Relaxed crystal structures

Na4Sc3InSi8O24 (P2), relaxed in r2SCAN:
{"group": "P2", "cell": {"a": 5.362, "b": 9.068, "c": 9.734, "beta": 104.33}, "sites": [["Na", "1a", 0, 0, 0], ["Na", "1b", 0, 0.8982, 0.5], ["Na", "1c", 0.5, 0.3992, 0], ["Na", "1d", 0.5, 0.5048, 0.5], ["Sc", "1a", 0, 0.5957, 0], ["Sc", "1b", 0, 0.3072, 0.5], ["Sc", "1c", 0.5, 0.8038, 0], ["In", "1d", 0.5, 0.0973, 0.5], ["Si", "2e", 0.2054, 0.2875, 0.2078], ["Si", "2e", 0.2043, 0.6135, 0.7088], ["Si", "2e", 0.2948, 0.7868, 0.2903], ["Si", "2e", 0.2931, 0.1128, 0.7919], ["O", "2e", 0.0763, 0.2065, 0.8512], ["O", "2e", 0.081, 0.6903, 0.3499], ["O", "2e", 0.1987, 0.4476, 0.1389], ["O", "2e", 0.2009, 0.4532, 0.6398], ["O", "2e", 0.2144, 0.1211, 0.6196], ["O", "2e", 0.2224, 0.7774, 0.118], ["O", "2e", 0.2768, 0.2833, 0.3805], ["O", "2e", 0.2778, 0.6208, 0.8811], ["O", "2e", 0.288, 0.948, 0.3541], ["O", "2e", 0.3025, 0.9524, 0.861], ["O", "2e", 0.4246, 0.1937, 0.1509], ["O", "2e", 0.4196, 0.7097, 0.6499]]}

Rb2ZrSi3O9 (P63/m), relaxed in r2SCAN:
{"group": "P6_3/m", "cell": {"a": 7.064, "c": 10.265}, "sites": [["Rb", "4f", "1/3", "2/3", 0.0589], ["Zr", "2b", 0, 0, 0], ["Si", "6h", 0.3873, 0.1358, 0.25], ["O", "6h", 0.4948, 0.4034, 0.25], ["O", "12i", 0.0339, 0.7769, 0.6172]]}
